Relaxed crystal structures

Ag2Mn3O8 (C2/m), relaxed in r2SCAN+U:
{"group": "C2/m", "cell": {"a": 10.689, "b": 5.783, "c": 4.932, "beta": 103.74}, "sites": [["Ag", "4i", 0.7235, 0, 0.5965], ["Mn", "2c", 0, 0, 0.5], ["Mn", "4g", 0, 0.2591, 0], ["O", "8j", 0.1028, 0.2243, 0.3701], ["O", "4i", 0.0931, 0, 0.8764], ["O", "4i", 0.5987, 0, 0.9212]]}

Ag2Mn3O8 (C2), relaxed in r2SCAN+U:
{"group": "C2", "cell": {"a": 9.953, "b": 5.751, "c": 6.116, "beta": 122.32}, "sites": [["Ag", "4c", 0.141, 0.045, 0.4612], ["Mn", "2a", 0, 0.4822, 0], ["Mn", "4c", 0.2519, 0.2304, 0.0041], ["O", "4c", -0.1151, -0.0187, 0.2024], ["O", "4c", 0.1573, 0.2573, 0.1971], ["O", "4c", 0.1547, -0.2861, 0.1999], ["O", "4c", 0.3947, -0.0203, 0.1885]]}

AgMnO3 (P-1), relaxed in r2SCAN+U:
{"group": "P-1", "cell": {"a": 5.122, "b": 4.948, "c": 5.988, "alpha": 111.29, "beta": 98.35, "gamma": 119.77}, "sites": [["Ag", "2i", 0.1621, 0.3133, 0.4395], ["Mn", "2i", 0.3357, 0.6755, 0.0158], ["O", "2i", 0.4704, 0.1497, 0.1961], ["O", "2i", 0.0912, 0.5199, 0.2054], ["O", "2i", 0.7249, 0.7641, 0.2149]]}

Ag2Mn3O8 (R3m), relaxed in r2SCAN+U:
{"group": "R3m", "cell": {"a": 5.77, "c": 16.286}, "sites": [["Ag", "3a", 0, 0, 0.138], ["Ag", "3a", 0, 0, 0.4977], ["Mn", "9b", 0.5023, 0.4977, -0.0032], ["O", "9b", 0.184, -0.184, 0.0615], ["O", "9b", -0.1831, 0.1831, -0.0663], ["O", "3a", 0, 0, 0.2704], ["O", "3a", 0, 0, -0.2755]]}

Ag2Mn3O8 (R-3m), relaxed in r2SCAN+U:
{"group": "R-3m", "cell": {"a": 5.764, "c": 15.478}, "sites": [["Ag", "6c", 0, 0, 0.3512], ["Mn", "9d", 0.5, 0, 0.5], ["O", "6c", 0, 0, 0.1039], ["O", "18h", 0.1508, 0.8492, 0.234]]}
